Relaxed structures from a DFT study of B on C's site at the C core of the Frank partial of vacancy type in SiC (P63mc)

They can include metastable forms and reference structures, such as a clean host or a free molecule. Learned potentials proposed many of the starting structures, and made any amorphous part.

The defect in the dipole's cell (BC359Si360, charge -1), relaxed in r2SCAN:
720
Lattice="15.9459 -19.0004 0.0069 16.0182 19.0004 0.1043 0 0 12.3107" pbc="T T T"
C 15.935 -9.073 0.031
Si 19.473 -8.434 0.049
C 21.252 -8.995 0.052
C 14.197 -6.488 0.051
C 19.481 -6.546 0.072
Si 15.982 -5.929 0.069
Si 21.236 -5.866 0.075
C 16.034 -4.059 0.105
C 21.254 -4 0.095
C 10.713 -3.709 0.067
Si 17.796 -3.437 0.11
Si 12.549 -3.335 0.104
C 8.975 2.851 0.117
Si 21.249 3.991 0.147
C 10.685 5.596 0.115
Si 7.115 5.743 0.066
C 16.01 5.929 0.123
C 21.276 5.852 0.107
Si 12.453 6.368 0.118
Si 17.769 6.571 0.116
C 7.125 7.654 0.064
C 12.466 8.249 0.097
C 17.768 8.463 0.092
Si 10.658 8.676 0.086
Si 15.99 9.077 0.091
C 10.662 10.56 0.065
C 17.878 -1.564 0.15
C 12.703 -1.512 0.188
Si 10.989 -0.867 0.227
Si 16.137 -0.935 0.161
Si 21.361 -0.914 0.151
C 16.13 0.93 0.193
Si 14.39 1.548 0.207
Si 19.541 1.551 0.222
C 14.295 3.408 0.162
C 19.494 3.422 0.156
Si 10.722 3.729 0.152
Si 16.031 4.055 0.153
C 11.04 0.92 0.298
C 21.278 0.916 0.304
Si 9.191 0.992 0.367
Si 6.353 0.249 1.223
C 25.257 0.461 1.345
C 8.002 -3.349 1.431
C 2.622 -2.902 1.447
Si 4.457 -2.302 1.418
C 4.472 -0.354 1.359
Si 0.785 0.323 1.426
C 16.778 -16.752 1.47
C 18.614 -14.197 1.521
C 13.231 -14.037 1.5
Si 15.031 -13.488 1.513
Si 20.404 -13.514 1.549
C 15.04 -11.569 1.543
C 9.73 -11.098 1.519
Si 13.285 -10.821 1.536
C 7.944 -8.388 1.504
Si 11.513 -8.146 1.54
C 6.162 -5.679 1.479
Si 7.971 -5.23 1.474
Si 24.23 -1.105 1.539
C 30.886 -0.307 1.538
Si 27.184 0.531 1.478
C 6.332 2.319 1.502
Si 2.664 2.877 1.47
C 20.398 -11.583 1.574
Si 18.606 -10.995 1.562
C 18.597 -9.094 1.581
C 13.266 -8.93 1.555
C 23.924 -8.749 1.601
Si 16.829 -8.456 1.577
Si 22.118 -8.307 1.596
C 16.845 -6.567 1.604
C 22.118 -6.438 1.61
C 11.521 -6.266 1.558
Si 18.61 -5.937 1.614
Si 13.339 -5.831 1.592
Si 23.866 -5.713 1.601
C 18.649 -4.064 1.642
C 13.402 -3.984 1.638
C 23.844 -3.892 1.598
Si 15.184 -3.417 1.65
Si 20.398 -3.405 1.642
Si 9.813 -3.016 1.61
Si 25.497 -2.979 1.592
C 29.106 -2.935 1.567
C 27.363 2.521 1.562
Si 29.186 3.026 1.575
Si 8.028 3.3 1.632
Si 23.877 3.801 1.577
C 8.027 5.218 1.618
C 23.932 5.647 1.589
Si 25.753 6.005 1.601
Si 9.773 6.09 1.645
Si 20.414 6.51 1.644
C 9.796 7.978 1.628
Si 7.981 8.371 1.605
C 15.122 8.421 1.635
C 20.417 8.391 1.623
Si 23.993 8.726 1.61
Si 13.327 8.937 1.631
Si 18.654 9.078 1.626
C 13.318 10.838 1.608
C 18.64 10.975 1.608
Si 11.509 11.295 1.602
Si 22.2 11.417 1.604
Si 16.857 11.633 1.605
C 11.494 13.211 1.589
C 16.838 13.554 1.584
Si 13.216 14.086 1.581
Si 18.637 14.175 1.576
Si 14.969 16.754 1.555
C 15.285 -1.554 1.698
C 20.494 -1.544 1.684
Si 13.555 -0.916 1.723
Si 18.735 -0.937 1.694
Si 16.961 1.562 1.731
C 11.679 3.319 1.703
C 16.898 3.438 1.695
C 22.093 3.36 1.69
Si 13.407 3.986 1.695
Si 18.642 4.056 1.691
C 13.371 5.839 1.662
C 18.641 5.932 1.658
Si 15.123 6.534 1.658
C 9.953 -1.187 1.797
C 13.574 0.926 1.756
C 18.7 0.928 1.751
Si 11.828 1.502 1.803
Si 22.168 1.515 1.882
C 8.769 -0.076 2.052
C 7.284 -0.55 2.633
Si 24.477 1.276 2.831
Si 7.184 -2.505 2.903
Si 3.562 0.304 2.918
C 14.037 -16.691 3.005
Si 15.872 -16.098 3.014
C 15.911 -14.171 3.047
Si 12.381 -13.297 3.044
Si 8.847 -7.85 3.044
C 8.835 -5.958 3.027
Si 5.314 -4.943 3.008
C 5.345 -3.003 2.972
C 1.708 -0.324 2.959
C 28.055 -0.27 3.04
C 3.58 2.241 3.004
Si 5.4 2.922 3.031
Si 17.711 -13.555 3.063
C 17.715 -11.635 3.094
C 12.383 -11.384 3.071
Si 15.942 -10.969 3.087
Si 21.263 -10.884 3.122
Si 10.637 -10.568 3.061
C 15.935 -9.073 3.109
C 21.252 -8.995 3.13
C 10.601 -8.679 3.072
Si 14.178 -8.365 3.101
Si 19.473 -8.434 3.126
Si 24.798 -8.043 3.141
C 14.198 -6.488 3.128
C 19.482 -6.546 3.149
C 24.799 -6.171 3.139
Si 15.982 -5.929 3.146
Si 10.661 -5.572 3.098
Si 26.52 -5.271 3.135
C 10.714 -3.711 3.147
Si 22.992 -3.318 3.136
C 26.492 -3.34 3.128
Si 28.156 -2.335 3.1
C 23.158 -1.421 3.11
Si 29.957 0.355 3.073
C 24.697 3.094 3.094
Si 26.543 3.326 3.111
C 5.375 4.886 3.086
C 26.6 5.248 3.136
Si 7.115 5.745 3.144
Si 23.074 6.331 3.14
C 7.125 7.655 3.142
C 23.076 8.204 3.147
C 10.662 10.56 3.143
C 21.303 10.846 3.146
C 15.973 10.981 3.148
Si 14.173 11.55 3.143
Si 19.538 11.589 3.142
C 14.145 13.492 3.123
C 19.527 13.507 3.121
Si 15.927 14.188 3.119
C 15.898 16.117 3.097
Si 17.726 16.752 3.086
Si 21.236 -5.866 3.152
C 16.034 -4.059 3.182
C 21.254 -4 3.172
Si 17.797 -3.437 3.188
Si 12.55 -3.336 3.181
C 17.879 -1.564 3.228
Si 16.138 -0.935 3.238
Si 21.362 -0.914 3.228
C 8.99 2.862 3.197
C 14.296 3.409 3.238
C 19.494 3.422 3.234
Si 10.731 3.739 3.229
Si 21.249 3.991 3.225
Si 16.032 4.056 3.23
C 10.687 5.602 3.193
C 16.011 5.93 3.201
C 21.276 5.852 3.185
Si 12.455 6.37 3.196
Si 17.77 6.571 3.194
C 12.467 8.251 3.174
C 17.768 8.463 3.17
Si 10.658 8.677 3.164
Si 21.321 8.959 3.158
Si 15.99 9.078 3.169
C 12.697 -1.512 3.262
Si 10.981 -0.872 3.304
C 16.132 0.93 3.27
Si 14.393 1.549 3.282
Si 19.542 1.551 3.3
C 11.05 0.917 3.369
C 21.279 0.916 3.382
Si 9.227 1.019 3.471
Si 6.366 0.228 4.292
C 4.492 -0.354 4.424
C 25.256 0.461 4.422
C 16.777 -16.751 4.548
Si 7.972 -5.22 4.544
C 8.001 -3.317 4.493
C 2.626 -2.9 4.524
Si 4.46 -2.302 4.497
Si 0.785 0.324 4.503
Si 2.662 2.879 4.547
C 18.613 -14.197 4.599
C 13.231 -14.037 4.578
Si 15.03 -13.487 4.59
Si 20.402 -13.511 4.627
C 15.04 -11.569 4.62
C 9.73 -11.098 4.597
Si 18.606 -10.994 4.64
Si 13.285 -10.821 4.614
C 13.266 -8.931 4.633
C 7.944 -8.388 4.582
Si 11.514 -8.146 4.618
C 11.523 -6.267 4.636
C 6.165 -5.673 4.557
C 29.107 -2.934 4.644
Si 24.23 -1.105 4.617
C 30.886 -0.306 4.616
Si 27.183 0.531 4.556
C 6.347 2.293 4.559
C 27.363 2.521 4.64
Si 14.97 16.755 4.633
C 20.398 -11.581 4.653
C 18.597 -9.094 4.659
C 23.924 -8.748 4.678
Si 16.829 -8.456 4.655
Si 22.118 -8.306 4.674
C 16.845 -6.567 4.681
C 22.118 -6.437 4.688
Si 18.611 -5.937 4.692
Si 13.341 -5.831 4.67
Si 23.865 -5.713 4.678
C 18.649 -4.064 4.72
C 13.403 -3.984 4.715
C 23.844 -3.892 4.675
Si 15.185 -3.418 4.726
Si 20.398 -3.405 4.719
Si 9.819 -3.01 4.687
Si 25.497 -2.979 4.67
Si 29.185 3.027 4.652
Si 8.038 3.303 4.709
Si 23.877 3.801 4.655
C 8.028 5.218 4.696
C 23.932 5.647 4.667
C 13.372 5.84 4.74
C 18.641 5.932 4.736
Si 25.753 6.005 4.679
Si 9.774 6.093 4.723
Si 15.124 6.535 4.736
Si 20.415 6.51 4.722
C 9.795 7.979 4.705
Si 7.98 8.372 4.683
C 15.123 8.422 4.713
C 20.417 8.392 4.701
Si 23.993 8.725 4.688
Si 13.328 8.938 4.709
Si 18.655 9.079 4.704
C 13.318 10.839 4.686
C 18.641 10.977 4.686
Si 11.509 11.295 4.679
Si 22.202 11.419 4.682
Si 16.858 11.634 4.682
C 11.495 13.212 4.667
C 16.84 13.556 4.661
Si 13.216 14.086 4.659
Si 18.639 14.177 4.655
C 15.284 -1.554 4.774
C 20.495 -1.544 4.761
Si 13.555 -0.916 4.798
Si 18.736 -0.937 4.77
C 13.576 0.926 4.831
C 18.701 0.928 4.828
Si 16.963 1.562 4.807
C 11.683 3.32 4.779
C 16.898 3.439 4.772
C 22.092 3.36 4.768
Si 13.411 3.988 4.772
Si 18.642 4.056 4.768
C 9.957 -1.18 4.875
Si 11.834 1.505 4.879
Si 22.168 1.515 4.96
C 8.774 -0.066 5.122
C 7.289 -0.553 5.685
Si 24.477 1.276 5.909
Si 7.187 -2.503 5.986
C 1.714 -0.323 6.032
Si 3.568 0.307 5.995
C 14.036 -16.691 6.082
Si 15.87 -16.097 6.091
C 15.91 -14.171 6.125
Si 17.71 -13.554 6.14
Si 12.381 -13.296 6.122
C 12.382 -11.383 6.149
Si 10.636 -10.567 6.139
C 10.6 -8.678 6.15
Si 8.846 -7.846 6.12
C 8.834 -5.949 6.101
Si 5.316 -4.941 6.088
C 5.348 -2.999 6.05
C 28.054 -0.27 6.117
Si 29.955 0.356 6.15
C 3.583 2.241 6.077
Si 5.405 2.911 6.104
C 17.714 -11.634 6.171
Si 15.941 -10.968 6.165
Si 21.263 -10.883 6.199
C 15.935 -9.073 6.187
C 21.252 -8.994 6.207
Si 14.178 -8.365 6.179
Si 19.473 -8.434 6.204
Si 24.797 -8.043 6.218
C 14.199 -6.489 6.205
C 19.481 -6.546 6.227
C 24.799 -6.171 6.216
Si 15.983 -5.929 6.223
Si 21.236 -5.866 6.23
Si 10.663 -5.57 6.174
Si 26.52 -5.271 6.212
C 10.715 -3.708 6.222
Si 22.992 -3.318 6.214
C 26.492 -3.34 6.206
Si 28.156 -2.335 6.178
C 23.157 -1.421 6.188
C 24.697 3.094 6.172
Si 26.543 3.326 6.189
C 5.378 4.878 6.157
C 26.6 5.248 6.214
Si 7.115 5.744 6.221
Si 23.074 6.331 6.218
C 7.125 7.655 6.22
C 23.076 8.204 6.225
C 17.768 8.464 6.247
Si 10.658 8.677 6.242
Si 21.321 8.96 6.235
Si 15.991 9.078 6.247
C 10.662 10.561 6.22
C 21.304 10.849 6.223
C 15.973 10.981 6.225
Si 14.174 11.551 6.22
Si 19.539 11.591 6.22
C 14.146 13.493 6.201
C 19.529 13.51 6.199
Si 15.928 14.189 6.197
C 15.9 16.118 6.174
Si 17.728 16.753 6.164
C 16.035 -4.06 6.259
C 21.254 -4 6.25
Si 17.797 -3.437 6.265
Si 12.552 -3.336 6.258
C 17.88 -1.565 6.304
C 12.701 -1.511 6.338
Si 16.14 -0.935 6.313
Si 21.361 -0.914 6.306
C 16.134 0.93 6.346
C 8.992 2.863 6.274
C 14.298 3.41 6.316
C 19.494 3.422 6.312
Si 10.735 3.741 6.307
Si 21.249 3.991 6.303
Si 16.033 4.056 6.308
C 10.688 5.603 6.27
C 16.011 5.93 6.279
C 21.276 5.852 6.263
Si 12.456 6.371 6.274
Si 17.77 6.572 6.271
C 12.467 8.251 6.252
Si 10.988 -0.869 6.383
C 11.054 0.92 6.441
Si 14.397 1.55 6.358
Si 19.542 1.551 6.378
C 21.278 0.916 6.46
Si 9.231 1.02 6.551
Si 6.357 0.233 7.373
C 4.487 -0.353 7.503
C 25.256 0.461 7.5
C 16.777 -16.751 7.623
C 6.166 -5.67 7.635
Si 7.973 -5.217 7.623
C 8.003 -3.314 7.571
C 2.627 -2.899 7.602
Si 4.461 -2.3 7.58
Si 0.782 0.324 7.578
Si 27.183 0.531 7.633
C 6.346 2.294 7.632
Si 2.662 2.879 7.624
C 18.613 -14.196 7.674
C 13.231 -14.037 7.656
Si 15.03 -13.488 7.668
Si 20.403 -13.512 7.701
C 15.04 -11.569 7.698
C 20.398 -11.582 7.728
C 9.73 -11.098 7.674
Si 18.606 -10.994 7.717
Si 13.285 -10.821 7.692
C 18.597 -9.094 7.736
C 13.266 -8.93 7.71
Si 16.829 -8.456 7.733
C 7.944 -8.387 7.658
Si 11.514 -8.146 7.695
C 11.523 -6.266 7.712
Si 13.341 -5.831 7.746
Si 25.497 -2.979 7.747
C 29.106 -2.935 7.721
Si 24.23 -1.105 7.694
C 30.884 -0.306 7.69
C 27.363 2.521 7.718
Si 29.185 3.027 7.73
Si 23.877 3.801 7.733
C 23.932 5.647 7.744
C 11.495 13.212 7.744
C 16.84 13.556 7.739
Si 13.216 14.086 7.736
Si 18.64 14.178 7.734
Si 14.969 16.755 7.71
C 23.924 -8.748 7.756
Si 22.118 -8.306 7.751
C 16.845 -6.567 7.759
C 22.118 -6.437 7.766
Si 18.61 -5.936 7.769
Si 23.865 -5.713 7.756
C 18.649 -4.063 7.798
C 13.405 -3.984 7.791
C 23.844 -3.892 7.753
Si 15.186 -3.418 7.803
Si 20.398 -3.405 7.797
Si 9.822 -3.008 7.766
C 15.29 -1.554 7.849
C 20.494 -1.544 7.839
Si 18.735 -0.937 7.849
Si 8.04 3.302 7.788
C 22.092 3.36 7.846
Si 13.411 3.988 7.85
Si 18.642 4.056 7.846
C 8.027 5.217 7.772
C 13.373 5.84 7.817
C 18.641 5.932 7.814
Si 25.753 6.005 7.757
Si 9.775 6.092 7.801
Si 15.125 6.535 7.813
Si 20.414 6.51 7.799
C 9.796 7.978 7.783
Si 7.98 8.371 7.761
C 15.123 8.422 7.79
C 20.417 8.392 7.778
Si 23.993 8.726 7.765
Si 13.328 8.938 7.786
Si 18.655 9.08 7.782
C 13.318 10.839 7.763
C 18.641 10.978 7.763
Si 11.509 11.295 7.757
Si 22.203 11.421 7.76
Si 16.858 11.635 7.76
C 9.965 -1.178 7.949
Si 13.563 -0.916 7.872
C 13.583 0.926 7.904
C 18.7 0.928 7.907
Si 16.961 1.561 7.886
C 11.685 3.322 7.856
C 16.897 3.438 7.851
Si 11.842 1.507 7.952
Si 22.168 1.515 8.038
C 8.778 -0.062 8.184
C 7.295 -0.557 8.731
Si 24.477 1.276 8.986
C 5.35 -2.995 9.13
Si 7.191 -2.492 9.073
C 1.701 -0.323 9.104
Si 3.551 0.307 9.072
C 14.037 -16.691 9.16
Si 15.872 -16.098 9.169
C 15.911 -14.171 9.202
Si 17.712 -13.555 9.218
Si 12.381 -13.296 9.2
C 17.715 -11.635 9.249
C 12.383 -11.383 9.226
Si 15.942 -10.969 9.243
Si 10.637 -10.567 9.216
C 10.601 -8.678 9.227
Si 8.848 -7.847 9.197
C 8.837 -5.954 9.176
Si 5.317 -4.938 9.168
C 28.055 -0.27 9.195
Si 29.957 0.355 9.228
C 3.579 2.243 9.152
Si 5.4 2.918 9.18
C 24.697 3.094 9.25
C 5.375 4.884 9.23
Si 17.726 16.753 9.242
Si 21.263 -10.885 9.276
C 15.935 -9.073 9.264
C 21.252 -8.995 9.285
Si 14.178 -8.365 9.257
Si 19.473 -8.434 9.282
Si 24.798 -8.044 9.296
C 14.198 -6.488 9.284
C 19.481 -6.546 9.305
C 24.799 -6.171 9.294
Si 15.982 -5.929 9.302
Si 21.236 -5.866 9.308
Si 10.663 -5.57 9.25
Si 26.52 -5.271 9.29
C 16.034 -4.059 9.338
C 21.254 -4 9.328
C 10.718 -3.71 9.297
Si 17.796 -3.437 9.343
Si 12.554 -3.336 9.334
Si 22.992 -3.318 9.291
C 26.492 -3.341 9.283
Si 28.156 -2.335 9.255
C 23.157 -1.421 9.266
Si 26.543 3.326 9.267
C 26.6 5.248 9.291
C 10.689 5.6 9.348
Si 7.114 5.745 9.298
C 21.276 5.852 9.34
Si 23.074 6.332 9.295
Si 17.769 6.571 9.349
C 7.125 7.655 9.296
C 23.076 8.205 9.302
C 12.467 8.25 9.329
C 17.767 8.463 9.324
Si 10.658 8.677 9.32
Si 21.321 8.96 9.313
Si 15.99 9.078 9.324
C 10.662 10.56 9.298
C 21.304 10.848 9.3
C 15.973 10.981 9.303
Si 14.173 11.55 9.298
Si 19.539 11.591 9.298
C 14.145 13.492 9.278
C 19.529 13.51 9.277
Si 15.927 14.188 9.274
C 15.898 16.117 9.252
C 17.879 -1.565 9.383
C 12.716 -1.514 9.409
Si 16.137 -0.936 9.393
Si 21.361 -0.914 9.384
C 16.13 0.93 9.426
Si 14.391 1.548 9.439
C 8.993 2.861 9.351
C 14.295 3.408 9.395
C 19.494 3.422 9.39
Si 10.733 3.737 9.385
Si 21.249 3.991 9.38
Si 16.031 4.055 9.386
C 16.01 5.929 9.357
Si 12.455 6.37 9.352
Si 11.01 -0.867 9.452
C 11.069 0.921 9.505
C 21.278 0.916 9.538
Si 19.541 1.551 9.456
Si 9.248 1.017 9.625
Si 6.323 0.24 10.446
C 8.009 -3.332 10.644
C 4.449 -0.352 10.571
C 25.257 0.461 10.578
C 16.778 -16.752 10.702
C 13.231 -14.037 10.733
Si 15.031 -13.488 10.746
C 7.945 -8.387 10.736
C 6.166 -5.674 10.713
Si 7.975 -5.22 10.697
C 2.623 -2.902 10.679
Si 4.461 -2.298 10.662
Si 0.784 0.323 10.658
Si 27.184 0.531 10.711
C 6.333 2.319 10.702
Si 2.664 2.877 10.703
C 18.614 -14.198 10.753
Si 20.404 -13.515 10.78
C 15.041 -11.569 10.776
C 20.398 -11.583 10.806
C 9.73 -11.098 10.752
Si 18.606 -10.995 10.795
Si 13.285 -10.821 10.769
C 18.597 -9.094 10.814
C 13.266 -8.93 10.788
C 23.924 -8.749 10.834
Si 16.829 -8.456 10.81
Si 22.118 -8.307 10.829
Si 11.513 -8.145 10.773
C 16.845 -6.567 10.837
C 22.118 -6.438 10.843
C 11.522 -6.266 10.791
Si 18.61 -5.937 10.847
Si 13.339 -5.83 10.825
Si 23.865 -5.713 10.834
C 23.844 -3.892 10.831
Si 9.822 -3.005 10.838
Si 25.497 -2.979 10.825
C 29.106 -2.935 10.799
Si 24.23 -1.105 10.772
C 30.885 -0.307 10.77
C 27.363 2.521 10.795
Si 29.186 3.026 10.808
Si 23.877 3.801 10.81
C 8.026 5.218 10.849
C 23.932 5.647 10.822
Si 25.753 6.005 10.835
Si 7.981 8.371 10.838
Si 23.993 8.727 10.843
C 13.318 10.838 10.841
C 18.64 10.975 10.839
Si 11.509 11.295 10.835
Si 22.202 11.421 10.837
Si 16.857 11.634 10.837
C 11.494 13.211 10.822
C 16.838 13.555 10.816
Si 13.216 14.086 10.814
Si 18.638 14.177 10.812
Si 14.969 16.754 10.788
C 18.648 -4.064 10.876
C 13.402 -3.983 10.871
Si 15.184 -3.417 10.883
Si 20.398 -3.405 10.875
C 15.286 -1.554 10.93
C 20.494 -1.544 10.917
Si 18.735 -0.937 10.927
Si 8.03 3.299 10.86
C 11.678 3.317 10.937
C 16.897 3.438 10.928
C 22.093 3.36 10.923
Si 13.406 3.985 10.929
Si 18.641 4.056 10.924
C 13.371 5.838 10.895
C 18.641 5.931 10.891
Si 9.773 6.09 10.878
Si 15.123 6.534 10.891
Si 20.414 6.51 10.877
C 9.796 7.977 10.861
C 15.122 8.421 10.868
C 20.417 8.391 10.855
Si 13.327 8.937 10.864
Si 18.654 9.078 10.858
C 10.004 -1.178 11.006
Si 13.556 -0.917 10.955
C 13.573 0.925 10.988
C 18.699 0.927 10.985
Si 11.825 1.498 11.039
Si 16.961 1.561 10.964
Si 22.168 1.515 11.115
C 8.84 -0.049 11.197
B 7.343 -0.527 11.861
Si 24.478 1.276 12.064
C 14.037 -16.692 12.237
Si 15.872 -16.098 12.247
Si 5.307 -4.945 12.244
C 5.332 -3.025 12.209
Si 7.185 -2.519 12.156
C 1.707 -0.324 12.189
Si 3.561 0.304 12.154
C 3.582 2.24 12.235
C 15.911 -14.172 12.28
Si 17.712 -13.556 12.295
Si 12.381 -13.297 12.277
C 17.715 -11.635 12.326
C 12.383 -11.384 12.304
Si 15.942 -10.969 12.32
Si 10.636 -10.567 12.294
C 10.601 -8.678 12.305
Si 14.178 -8.365 12.334
Si 8.847 -7.847 12.275
C 8.834 -5.953 12.257
Si 10.66 -5.569 12.329
Si 28.156 -2.335 12.333
C 23.157 -1.421 12.343
C 28.055 -0.27 12.273
Si 29.957 0.355 12.306
Si 5.405 2.914 12.264
C 24.697 3.094 12.328
Si 26.543 3.326 12.344
C 5.377 4.882 12.313
C 15.898 16.116 12.33
Si 17.726 16.751 12.319
Si 21.263 -10.885 12.354
Si 24.798 -8.044 12.374
C 24.799 -6.172 12.371
Si 26.521 -5.271 12.367
Si 22.992 -3.318 12.369
C 26.492 -3.341 12.361
C 26.6 5.248 12.369
Si 23.074 6.331 12.373
C 23.076 8.205 12.38
Si 21.321 8.959 12.39
C 21.302 10.846 12.377
C 15.973 10.98 12.38
Si 14.173 11.55 12.376
Si 19.535 11.587 12.375
C 14.145 13.492 12.356
C 19.522 13.5 12.354
Si 15.927 14.188 12.352
